Relaxed structures from a DFT study of Mg on Hf's site next to interstitial H in HfO2 (Pca21)

They can include metastable forms and reference structures, such as a clean host or a free molecule. Learned potentials proposed many of the starting structures, and made any amorphous part.

A periodic cell (HHf47MgO96, charge -1), relaxed in HSE06:
145
Lattice="-5.245 -10.0681 5.0615 -5.245 5.0341 -10.1229 5.245 -5.0341 -10.1229" pbc="T T T"
Hf -0.166 -1.17 -17.714
O -1.423 -4.888 -16.454
O -1.397 0.189 -16.449
O -0.707 -2.178 -15.908
Hf 0.166 -3.854 -15.175
Hf -2.447 -1.168 -15.179
Hf -2.496 -6.192 -15.148
O -3.845 -5.212 -13.916
O -1.214 -4.853 -13.925
O -3.831 -0.185 -13.917
O -1.206 0.18 -13.921
O -4.529 -7.892 -13.384
O -4.542 -2.86 -13.366
O 0.702 -2.868 -13.372
O -1.912 -2.175 -13.375
O -1.942 -7.178 -13.34
Hf -2.766 -8.91 -12.673
Hf -5.418 -6.214 -12.651
Hf 2.448 -3.869 -12.652
Hf -0.172 -6.237 -12.622
Hf -2.79 -3.855 -12.646
Hf -0.168 -1.172 -12.648
Hf -2.785 1.186 -12.647
O -4.019 -10.26 -11.388
O -1.398 -9.87 -11.379
O -4.031 -5.224 -11.394
O 1.213 -5.223 -11.381
O -1.417 -4.835 -11.376
O 3.825 -4.844 -11.385
O -4.032 -0.185 -11.389
O -1.411 0.178 -11.388
O -5.945 -7.208 -10.854
O -3.329 -2.856 -10.857
O -3.318 -7.899 -10.832
O -0.701 -7.188 -10.796
O 1.916 -2.865 -10.841
O -5.953 -2.156 -10.824
O -0.705 -2.175 -10.84
O -3.329 2.181 -10.85
Hf -2.443 -11.241 -10.118
Hf -5.057 -8.882 -10.112
Hf 0.173 -8.889 -10.109
Hf -2.462 -6.199 -10.104
Hf 2.789 -6.209 -10.113
Hf -5.074 -3.86 -10.129
Hf 0.161 -3.867 -10.11
Hf -2.448 -1.184 -10.114
Hf -5.069 1.192 -10.142
O -3.834 -10.258 -8.852
O -1.214 -9.881 -8.852
O -3.852 -5.199 -8.865
O 1.406 -5.223 -8.852
O -6.461 -4.833 -8.878
O -1.217 -4.85 -8.851
O 4.029 -4.841 -8.858
O -3.845 -0.183 -8.864
O -6.466 0.211 -8.875
O -1.22 0.181 -8.856
O -1.923 -12.239 -8.302
O -4.54 -7.893 -8.299
O 0.698 -7.9 -8.284
O -7.152 -7.217 -8.335
O -1.927 -7.199 -8.292
O 3.323 -7.195 -8.292
O 0.708 -2.866 -8.306
O -4.541 -2.835 -8.341
O -7.156 -2.157 -8.278
O -1.915 -2.175 -8.306
O -4.547 2.166 -8.308
Hf -5.412 -1.139 -7.669
Hf -0.172 -11.244 -7.587
Hf -2.802 -8.885 -7.575
Hf 2.445 -8.886 -7.575
Hf -5.408 -6.171 -7.554
Hf -0.182 -6.198 -7.584
Hf -8.026 -3.879 -7.591
Hf 2.453 -3.861 -7.585
Hf -0.173 -1.179 -7.586
Hf -2.792 1.181 -7.583
Hf -2.842 -3.847 -7.525
O -6.716 -4.924 -6.388
O -4.036 -10.264 -6.323
O 1.196 -10.249 -6.311
O -1.414 -9.884 -6.325
O -3.974 -5.285 -6.337
O -9.303 -5.197 -6.326
O 1.227 -5.231 -6.323
O -1.383 -4.821 -6.319
O -4.071 -0.198 -6.327
O -1.417 0.183 -6.325
O -0.697 -12.238 -5.778
O 1.923 -7.903 -5.761
O -5.946 -7.225 -5.771
O -0.71 -7.194 -5.778
O -8.529 -2.857 -5.773
O 1.925 -2.868 -5.781
O -3.327 -2.825 -5.778
O -0.676 -2.163 -5.767
O -3.327 2.164 -5.772
O -3.312 -7.928 -5.744
O -5.879 -2.197 -5.721
H -5.071 -1.832 -5.339
Hf 0.168 -13.927 -5.056
Hf -2.456 -11.245 -5.06
Hf 0.15 -8.874 -5.053
Hf -7.679 -6.182 -5.057
Hf -2.482 -6.182 -5.062
Hf 0.174 -3.867 -5.053
Hf -2.431 -1.202 -5.051
Hf -5.074 -8.893 -5.046
Mg -5.02 -3.995 -4.941
O -3.837 -10.271 -3.791
O -1.216 -9.887 -3.799
O -9.102 -5.23 -3.799
O -6.496 -4.862 -3.793
O -1.218 -4.848 -3.8
O -3.84 -0.201 -3.805
O -1.206 0.199 -3.786
O -3.83 -5.272 -3.749
O -1.914 -12.246 -3.253
O -4.552 -7.914 -3.229
O -7.161 -7.224 -3.242
O -1.91 -7.217 -3.237
O 0.706 -2.865 -3.24
O -1.902 -2.172 -3.243
O -4.534 -2.854 -3.145
Hf -5.418 -6.18 -2.553
Hf -2.8 -8.89 -2.528
Hf -0.184 -6.202 -2.524
Hf -2.833 -3.856 -2.539
Hf -0.169 -1.17 -2.526
O -4.033 -10.254 -1.262
O -1.406 -9.881 -1.275
O -1.412 -4.841 -1.269
O -4.034 -5.23 -1.238
O -3.318 -7.901 -0.703
O -5.952 -7.203 -0.71
O -3.311 -2.877 -0.67
O -0.702 -2.155 -0.709
Hf -2.446 -11.245 0.005
Hf -5.076 -8.886 0.005
Hf -2.463 -6.198 -0.001
O -3.836 -10.266 1.267
O -3.835 -5.221 1.285
O -4.541 -7.893 1.813

A periodic cell (HHf47MgO96, charge -3), relaxed in HSE06:
145
Lattice="-5.245 -10.0681 5.0615 -5.245 5.0341 -10.1229 5.245 -5.0341 -10.1229" pbc="T T T"
Hf -0.177 -1.187 -17.695
O -1.375 -4.888 -16.439
O -1.406 0.184 -16.434
O -0.701 -2.191 -15.877
Hf 0.166 -3.913 -15.167
Hf -2.441 -1.182 -15.165
Hf -2.261 -6.273 -15.098
O -3.86 -5.253 -13.946
O -1.322 -4.625 -13.855
O -3.836 -0.165 -13.931
O -1.198 0.191 -13.916
O -4.543 -2.854 -13.407
O 0.706 -2.85 -13.355
O -4.574 -7.937 -13.309
O -1.96 -2.096 -13.317
O -1.982 -7.162 -13.248
Hf -2.795 -8.93 -12.656
Hf -5.411 -6.208 -12.665
Hf -0.176 -6.195 -12.725
Hf -2.825 -3.852 -12.66
Hf 2.467 -3.842 -12.631
Hf -0.176 -1.179 -12.644
Hf -2.783 1.176 -12.65
O -4.026 -10.263 -11.375
O -1.405 -9.883 -11.392
O -4.034 -5.22 -11.406
O 1.218 -5.23 -11.396
O -1.413 -4.833 -11.371
O 3.819 -4.843 -11.368
O -4.036 -0.192 -11.402
O -1.415 0.18 -11.376
O -3.326 -2.854 -10.853
O -5.948 -2.174 -10.909
O -3.34 2.172 -10.862
O -3.311 -7.913 -10.805
O -5.94 -7.198 -10.847
O -0.688 -7.187 -10.803
O 1.911 -2.865 -10.823
O -0.692 -2.172 -10.823
Hf -2.44 -11.256 -10.124
Hf -5.066 -8.871 -10.108
Hf 0.176 -8.875 -10.132
Hf -2.435 -6.204 -10.123
Hf 2.788 -6.219 -10.113
Hf -5.077 -3.861 -10.138
Hf 0.157 -3.885 -10.124
Hf -2.453 -1.191 -10.109
Hf -5.073 1.17 -10.127
O -3.826 -10.26 -8.85
O -1.209 -9.87 -8.864
O -3.823 -5.211 -8.881
O 1.406 -5.225 -8.854
O -6.4 -4.848 -8.864
O -3.819 -0.166 -8.881
O -6.461 0.192 -8.862
O -1.206 -4.856 -8.847
O 4.005 -4.856 -8.833
O -1.207 0.181 -8.842
O -7.165 -2.177 -8.503
O -4.498 -2.829 -8.406
O -1.912 -12.231 -8.313
O -4.538 -7.906 -8.29
O 0.71 -7.902 -8.294
O -7.14 -7.248 -8.347
O -1.918 -7.203 -8.294
O 3.325 -7.207 -8.283
O 0.705 -2.87 -8.296
O -1.905 -2.176 -8.301
O -4.543 2.169 -8.307
Hf -0.155 -11.224 -7.594
Hf -2.797 -8.889 -7.587
Hf 2.452 -8.918 -7.585
Hf -0.175 -6.212 -7.577
Hf 2.448 -3.856 -7.58
Hf -5.455 -1.24 -7.611
Hf -0.173 -1.178 -7.571
Hf -2.796 1.16 -7.576
Hf -5.407 -6.188 -7.544
Hf -2.842 -3.86 -7.546
Hf -7.92 -3.724 -7.423
O 1.209 -10.229 -6.366
O -3.984 -5.274 -6.355
O -6.783 -5.069 -6.412
O -4.028 -10.268 -6.318
O -1.411 -9.88 -6.332
O -9.329 -5.171 -6.284
O 1.224 -5.22 -6.324
O -1.388 -4.823 -6.326
O -4.052 -0.215 -6.346
O -1.421 0.18 -6.311
O -6.251 -2.523 -6.214
O -0.731 -12.235 -5.79
O -3.312 -7.925 -5.757
O 1.932 -7.896 -5.777
O -5.949 -7.257 -5.751
O -0.704 -7.202 -5.78
O -3.365 -2.814 -5.81
O 1.923 -2.843 -5.784
O -0.701 -2.166 -5.767
O -3.34 2.161 -5.773
O -8.641 -2.831 -5.659
Hf -2.458 -11.236 -5.06
Hf 0.181 -8.912 -5.077
Hf -2.495 -6.174 -5.075
Hf 0.177 -3.852 -5.06
Hf -2.467 -1.201 -5.058
Hf 0.133 -13.918 -5.029
Hf -5.073 -8.902 -5.044
Hf -7.714 -6.211 -5.037
Mg -5.046 -3.789 -4.967
H -5.588 -1.333 -4.555
O -3.835 -10.272 -3.774
O -1.224 -9.876 -3.807
O -9.125 -5.251 -3.773
O -3.834 -5.25 -3.778
O -6.515 -4.826 -3.819
O -1.218 -4.838 -3.817
O -3.784 -0.124 -3.788
O -1.177 0.208 -3.771
O -1.914 -12.248 -3.266
O -1.924 -7.201 -3.252
O 0.712 -2.843 -3.254
O -4.55 -7.899 -3.248
O -7.161 -7.219 -3.222
O -1.904 -2.156 -3.246
O -4.522 -2.873 -3.085
Hf -5.418 -6.156 -2.586
Hf -0.179 -6.201 -2.556
Hf -2.826 -3.845 -2.552
Hf -2.803 -8.877 -2.529
Hf -0.136 -1.139 -2.516
O -1.417 -9.882 -1.275
O -4.042 -5.217 -1.274
O -1.39 -4.824 -1.288
O -4.04 -10.245 -1.237
O -3.335 -7.878 -0.753
O -5.94 -7.201 -0.701
O -3.282 -2.898 -0.651
O -0.692 -2.155 -0.7
Hf -2.457 -6.183 -0.064
Hf -2.444 -11.214 0.046
Hf -5.04 -8.872 0.05
O -3.829 -5.219 1.243
O -3.781 -10.218 1.314
O -4.508 -7.87 1.856

A periodic cell (HHf47MgO96, charge -1), relaxed in DD-r2SCAN (21.2% exact exchange):
145
Lattice="-5.2256 -10.0338 5.043 -5.2256 5.0169 -10.086 5.2256 -5.0169 -10.086" pbc="T T T"
Hf -0.164 -1.165 -17.652
O -1.408 -4.867 -16.395
O -1.385 0.193 -16.391
O -3.303 -2.868 -15.816
O -0.698 -2.164 -15.839
Hf -2.487 -6.171 -15.095
Hf 0.165 -3.844 -15.122
Hf -2.439 -1.163 -15.126
O -3.838 -5.201 -13.868
O -1.217 -4.832 -13.877
O -3.824 -0.191 -13.868
O -1.209 0.185 -13.872
O -4.519 -7.874 -13.325
O -1.942 -7.146 -13.281
O -4.531 -2.858 -13.308
O 0.693 -2.867 -13.313
O -1.911 -2.161 -13.316
Hf -2.755 -8.881 -12.629
Hf -5.397 -6.192 -12.607
Hf -0.171 -6.214 -12.578
Hf 2.439 -3.859 -12.608
Hf -2.778 -3.845 -12.603
Hf -0.167 -1.168 -12.603
Hf -2.773 1.179 -12.603
O -4.008 -5.212 -11.356
O -3.996 -10.231 -11.349
O -1.385 -9.832 -11.34
O 1.217 -5.212 -11.342
O -1.404 -4.814 -11.337
O 3.819 -4.822 -11.346
O -4.009 -0.191 -11.349
O -1.398 0.182 -11.348
O -3.299 -7.88 -10.782
O -5.917 -7.176 -10.804
O -3.311 -2.855 -10.809
O 1.914 -2.863 -10.792
O -0.696 -2.161 -10.789
O -5.924 -2.142 -10.774
O -3.311 2.166 -10.799
O -0.692 -7.156 -10.745
Hf -2.435 -11.201 -10.084
Hf -5.04 -8.855 -10.077
Hf 0.172 -8.861 -10.075
Hf -2.454 -6.177 -10.069
Hf 2.778 -6.187 -10.078
Hf 0.159 -3.856 -10.075
Hf -5.055 -3.85 -10.095
Hf -2.44 -1.179 -10.079
Hf -5.051 1.185 -10.106
O -3.827 -10.23 -8.823
O -1.218 -9.842 -8.823
O -3.845 -5.188 -8.835
O 1.393 -5.212 -8.822
O -6.445 -4.811 -8.848
O -1.222 -4.826 -8.819
O 4.006 -4.82 -8.828
O -3.837 -0.187 -8.834
O -6.449 0.214 -8.843
O -1.223 0.186 -8.826
O -1.922 -12.192 -8.262
O -4.53 -7.874 -8.259
O -7.132 -7.185 -8.294
O -1.926 -7.168 -8.252
O 3.304 -7.165 -8.252
O 0.699 -2.865 -8.265
O -4.53 -2.833 -8.302
O -1.914 -2.16 -8.265
O -4.536 2.15 -8.266
O 0.69 -7.881 -8.244
O -7.136 -2.143 -8.237
Hf -0.171 -11.205 -7.562
Hf -2.79 -8.858 -7.55
Hf -0.181 -6.176 -7.558
Hf -7.994 -3.868 -7.564
Hf 2.445 -3.851 -7.559
Hf -0.172 -1.173 -7.56
Hf -5.391 -1.137 -7.641
Hf -2.78 1.174 -7.557
Hf 2.437 -8.859 -7.55
Hf -5.387 -6.15 -7.53
Hf -2.831 -3.837 -7.5
O -6.679 -4.898 -6.363
O -4.013 -10.235 -6.302
O 1.201 -10.221 -6.292
O -1.401 -9.845 -6.305
O -3.952 -5.275 -6.319
O -9.259 -5.187 -6.305
O 1.23 -5.219 -6.303
O -1.371 -4.801 -6.299
O -4.046 -0.206 -6.306
O -1.403 0.187 -6.305
O -0.689 -12.19 -5.747
O -3.293 -7.91 -5.713
O -5.919 -7.194 -5.741
O -0.7 -7.163 -5.747
O -8.494 -2.855 -5.741
O 1.924 -2.866 -5.75
O -3.313 -2.828 -5.745
O -5.856 -2.188 -5.692
O -0.668 -2.15 -5.736
O -3.309 2.148 -5.74
H -5.052 -1.828 -5.308
Hf 0.167 -13.883 -5.04
Hf -2.448 -11.205 -5.043
Hf -5.056 -8.866 -5.03
Hf 0.149 -8.847 -5.038
Hf -7.65 -6.158 -5.041
Hf -2.473 -6.161 -5.044
Hf 0.173 -3.857 -5.036
Hf -2.423 -1.198 -5.036
Mg -5.006 -3.986 -4.932
O -3.831 -10.242 -3.78
O -1.219 -9.848 -3.788
O -9.075 -5.219 -3.788
O -6.478 -4.84 -3.782
O -1.221 -4.826 -3.788
O -3.835 -0.209 -3.793
O -1.211 0.202 -3.776
O -3.823 -5.258 -3.743
O -1.914 -12.197 -3.231
O -4.541 -7.895 -3.207
O -7.141 -7.192 -3.22
O -1.909 -7.185 -3.213
O 0.697 -2.864 -3.218
O -1.903 -2.158 -3.221
O -4.526 -2.854 -3.124
Hf -2.789 -8.862 -2.521
Hf -5.397 -6.157 -2.546
Hf -0.181 -6.179 -2.517
Hf -2.822 -3.846 -2.534
Hf -0.167 -1.165 -2.519
O -4.01 -10.225 -1.259
O -1.393 -9.842 -1.272
O -1.399 -4.818 -1.267
O -4.011 -5.218 -1.238
O -3.3 -7.883 -0.69
O -5.924 -7.172 -0.698
O -3.293 -2.875 -0.659
O -0.693 -2.14 -0.695
Hf -2.438 -11.205 0.003
Hf -5.058 -8.859 0.003
Hf -2.454 -6.176 -0.003
O -3.829 -10.237 1.26
O -3.828 -5.209 1.276
O -4.53 -7.875 1.817

A periodic cell (HHf47MgO96, charge -3), relaxed in DD-r2SCAN (21.2% exact exchange):
145
Lattice="-5.2256 -10.0338 5.043 -5.2256 5.0169 -10.086 5.2256 -5.0169 -10.086" pbc="T T T"
Hf -0.178 -1.181 -17.633
O -1.364 -4.869 -16.383
O -1.396 0.188 -16.377
O -0.694 -2.176 -15.809
Hf 0.164 -3.899 -15.114
Hf -2.436 -1.177 -15.112
Hf -2.259 -6.25 -15.046
O -3.855 -5.241 -13.897
O -3.831 -0.171 -13.883
O -1.204 0.194 -13.868
O -1.324 -4.606 -13.813
O -4.535 -2.852 -13.35
O 0.696 -2.847 -13.296
O -1.96 -2.084 -13.259
O -4.568 -7.919 -13.249
O -1.987 -7.127 -13.187
Hf -0.178 -6.174 -12.678
Hf -2.787 -8.899 -12.612
Hf -5.393 -6.186 -12.62
Hf -2.815 -3.84 -12.615
Hf 2.458 -3.832 -12.587
Hf -0.176 -1.173 -12.6
Hf -2.774 1.169 -12.605
O -1.394 -9.843 -11.354
O -4.015 -5.208 -11.366
O 1.218 -5.218 -11.355
O -4.015 -0.199 -11.363
O -4.006 -10.234 -11.336
O -1.402 -4.812 -11.335
O 3.81 -4.822 -11.329
O -1.404 0.184 -11.336
O -5.921 -2.16 -10.862
O -3.296 -7.893 -10.754
O -5.915 -7.167 -10.796
O -3.31 -2.852 -10.805
O 1.908 -2.863 -10.773
O -0.686 -2.158 -10.773
O -3.324 2.157 -10.813
O -0.682 -7.154 -10.75
Hf -2.433 -11.214 -10.089
Hf -5.05 -8.845 -10.073
Hf 0.172 -8.848 -10.098
Hf -2.431 -6.181 -10.088
Hf 2.774 -6.197 -10.078
Hf 0.154 -3.874 -10.088
Hf -5.062 -3.849 -10.102
Hf -2.448 -1.185 -10.074
Hf -5.056 1.165 -10.093
O -3.822 -10.232 -8.821
O -1.214 -9.831 -8.835
O -3.822 -5.201 -8.85
O 1.389 -5.215 -8.824
O -6.389 -4.822 -8.83
O -1.214 -4.832 -8.817
O 3.98 -4.835 -8.804
O -3.815 -0.172 -8.849
O -6.447 0.198 -8.835
O -1.213 0.186 -8.812
O -7.146 -2.162 -8.47
O -4.486 -2.825 -8.371
O -1.911 -12.183 -8.273
O 0.699 -7.885 -8.252
O -7.121 -7.217 -8.308
O -1.92 -7.171 -8.253
O 0.693 -2.868 -8.255
O -1.906 -2.162 -8.26
O -4.534 2.154 -8.267
O -4.53 -7.889 -8.249
O 3.304 -7.176 -8.242
Hf -0.154 -11.187 -7.569
Hf -2.787 -8.862 -7.562
Hf 2.443 -8.891 -7.56
Hf -0.177 -6.19 -7.552
Hf 2.437 -3.846 -7.555
Hf -5.435 -1.232 -7.59
Hf -5.389 -6.167 -7.519
Hf -2.834 -3.849 -7.52
Hf -0.175 -1.172 -7.545
Hf -2.787 1.154 -7.55
Hf -7.886 -3.712 -7.396
O -6.749 -5.047 -6.383
O -4.007 -10.24 -6.298
O 1.218 -10.208 -6.341
O -1.397 -9.842 -6.312
O -3.965 -5.263 -6.336
O -9.287 -5.16 -6.264
O 1.224 -5.209 -6.303
O -1.378 -4.802 -6.306
O -4.032 -0.221 -6.323
O -1.409 0.186 -6.289
O -6.231 -2.515 -6.196
O -0.724 -12.188 -5.759
O -3.353 -2.815 -5.776
O 1.919 -2.841 -5.753
O -3.294 -7.907 -5.726
O 1.929 -7.879 -5.747
O -5.924 -7.227 -5.72
O -0.696 -7.172 -5.749
O -0.696 -2.152 -5.736
O -3.323 2.147 -5.742
O -8.606 -2.832 -5.624
Hf 0.179 -8.886 -5.061
Hf -2.487 -6.154 -5.058
Hf 0.13 -13.875 -5.013
Hf -2.45 -11.197 -5.043
Hf -5.057 -8.875 -5.028
Hf -7.688 -6.188 -5.02
Mg -5.036 -3.783 -4.955
Hf 0.173 -3.841 -5.044
Hf -2.461 -1.196 -5.041
H -5.575 -1.339 -4.532
O -3.831 -10.244 -3.763
O -1.228 -9.837 -3.795
O -9.1 -5.238 -3.762
O -3.83 -5.234 -3.772
O -6.499 -4.803 -3.807
O -1.222 -4.817 -3.806
O -3.777 -0.128 -3.774
O -1.182 0.211 -3.759
O -1.916 -12.199 -3.243
O -4.541 -7.879 -3.228
O -7.144 -7.187 -3.2
O -1.925 -7.169 -3.23
O 0.701 -2.843 -3.232
O -1.906 -2.142 -3.223
O -4.519 -2.874 -3.057
Hf -5.399 -6.133 -2.579
Hf -2.795 -8.85 -2.523
Hf -0.179 -6.178 -2.549
Hf -2.817 -3.835 -2.547
Hf -0.136 -1.134 -2.509
O -1.407 -9.843 -1.272
O -4.022 -5.205 -1.275
O -1.379 -4.802 -1.288
O -4.02 -10.217 -1.236
O -3.319 -7.859 -0.744
O -5.914 -7.17 -0.689
O -0.685 -2.141 -0.687
O -3.266 -2.897 -0.638
Hf -2.45 -6.161 -0.069
Hf -2.438 -11.175 0.044
Hf -5.024 -8.845 0.047
O -3.825 -5.208 1.235
O -3.778 -10.191 1.306
O -4.496 -7.853 1.861

A periodic cell (HHf47MgO96, charge -1), relaxed in r2SCAN:
145
Lattice="-5.2462 -10.0603 5.0588 -5.2462 5.0301 -10.1176 5.2462 -5.0301 -10.1176" pbc="T T T"
Hf -0.165 -1.168 -17.709
O -1.419 -4.878 -16.445
O -1.394 0.196 -16.441
O -3.314 -2.875 -15.865
O -0.699 -2.171 -15.889
Hf 0.165 -3.854 -15.171
Hf -2.448 -1.166 -15.176
Hf -2.498 -6.187 -15.145
O -3.849 -5.216 -13.909
O -1.217 -4.844 -13.918
O -3.835 -0.194 -13.91
O -1.209 0.186 -13.914
O -4.538 -7.894 -13.366
O 0.694 -2.874 -13.354
O -1.92 -2.168 -13.357
O -1.95 -7.168 -13.323
O -4.551 -2.865 -13.349
Hf -2.767 -8.906 -12.671
Hf 2.449 -3.87 -12.65
Hf -5.419 -6.209 -12.649
Hf -0.173 -6.23 -12.618
Hf -2.79 -3.855 -12.645
Hf -0.168 -1.171 -12.645
Hf -2.785 1.182 -12.645
O -4.016 -10.26 -11.382
O -1.395 -9.856 -11.374
O -4.029 -5.228 -11.39
O 1.217 -5.227 -11.375
O -1.414 -4.825 -11.37
O 3.83 -4.833 -11.379
O -4.029 -0.194 -11.383
O -1.408 0.185 -11.382
O -3.31 -7.901 -10.815
O -5.938 -7.196 -10.837
O -0.694 -7.176 -10.778
O -3.322 -2.862 -10.841
O 1.924 -2.87 -10.825
O -0.697 -2.167 -10.823
O -5.946 -2.148 -10.807
O -3.322 2.172 -10.833
Hf -2.444 -11.231 -10.117
Hf -5.059 -8.878 -10.111
Hf 0.174 -8.885 -10.108
Hf -2.463 -6.193 -10.103
Hf 2.79 -6.203 -10.112
Hf -5.075 -3.86 -10.129
Hf 0.161 -3.866 -10.108
Hf -2.448 -1.182 -10.113
Hf -5.07 1.189 -10.14
O -3.856 -5.203 -8.862
O -6.465 -4.822 -8.873
O 4.027 -4.831 -8.854
O -3.848 -0.19 -8.86
O -6.471 0.217 -8.87
O -1.223 0.188 -8.852
O -3.838 -10.259 -8.848
O -1.218 -9.866 -8.848
O 1.403 -5.227 -8.848
O -1.222 -4.838 -8.845
O -1.931 -12.225 -8.287
O -4.549 -7.894 -8.284
O 0.691 -7.901 -8.27
O -7.162 -7.205 -8.32
O -1.935 -7.188 -8.277
O 3.316 -7.184 -8.277
O 0.7 -2.872 -8.29
O -4.55 -2.841 -8.326
O -1.923 -2.167 -8.291
O -7.165 -2.15 -8.263
O -4.555 2.157 -8.292
Hf -5.413 -1.139 -7.668
Hf -0.172 -11.235 -7.588
Hf -2.802 -8.881 -7.576
Hf 2.446 -8.882 -7.576
Hf -5.408 -6.165 -7.556
Hf -0.182 -6.192 -7.584
Hf -8.026 -3.878 -7.591
Hf 2.454 -3.861 -7.585
Hf -0.173 -1.176 -7.586
Hf -2.792 1.177 -7.582
Hf -2.841 -3.847 -7.527
O -6.708 -4.909 -6.381
O -4.033 -10.264 -6.32
O 1.2 -10.249 -6.31
O -1.411 -9.87 -6.323
O -3.972 -5.291 -6.337
O -9.3 -5.202 -6.323
O 1.23 -5.235 -6.32
O -1.38 -4.812 -6.317
O -4.068 -0.209 -6.323
O -1.414 0.189 -6.322
O -0.689 -12.223 -5.764
O -5.94 -7.213 -5.758
O -0.702 -7.183 -5.764
O -8.524 -2.863 -5.759
O 1.933 -2.873 -5.768
O -3.322 -2.837 -5.764
O -0.669 -2.156 -5.753
O -3.32 2.154 -5.758
O -3.304 -7.93 -5.73
O -5.879 -2.196 -5.709
H -5.076 -1.815 -5.324
Hf 0.168 -13.919 -5.058
Hf -2.457 -11.235 -5.061
Hf 0.15 -8.87 -5.055
Hf -7.681 -6.175 -5.059
Hf -2.482 -6.176 -5.064
Hf 0.174 -3.867 -5.055
Hf -2.433 -1.203 -5.054
Hf -5.075 -8.888 -5.047
Mg -5.025 -3.993 -4.951
O -3.841 -10.271 -3.789
O -1.219 -9.872 -3.797
O -3.835 -5.272 -3.754
O -9.107 -5.235 -3.798
O -6.499 -4.851 -3.793
O -1.222 -4.838 -3.798
O -3.845 -0.211 -3.802
O -1.21 0.204 -3.785
O -1.923 -12.23 -3.24
O -4.561 -7.914 -3.217
O -7.17 -7.212 -3.229
O -1.919 -7.205 -3.223
O 0.698 -2.871 -3.228
O -1.911 -2.165 -3.231
O -4.544 -2.86 -3.131
Hf -5.419 -6.174 -2.556
Hf -2.801 -8.886 -2.53
Hf -0.183 -6.196 -2.527
Hf -2.833 -3.856 -2.543
Hf -0.168 -1.168 -2.529
O -4.031 -10.254 -1.261
O -1.404 -9.866 -1.274
O -1.409 -4.83 -1.27
O -4.031 -5.234 -1.24
O -3.312 -7.903 -0.692
O -5.946 -7.192 -0.699
O -3.304 -2.882 -0.659
O -0.694 -2.147 -0.698
Hf -2.447 -11.235 0.001
Hf -5.077 -8.882 0.001
Hf -2.463 -6.192 -0.005
O -3.839 -10.266 1.266
O -3.839 -5.225 1.282
O -4.549 -7.895 1.824
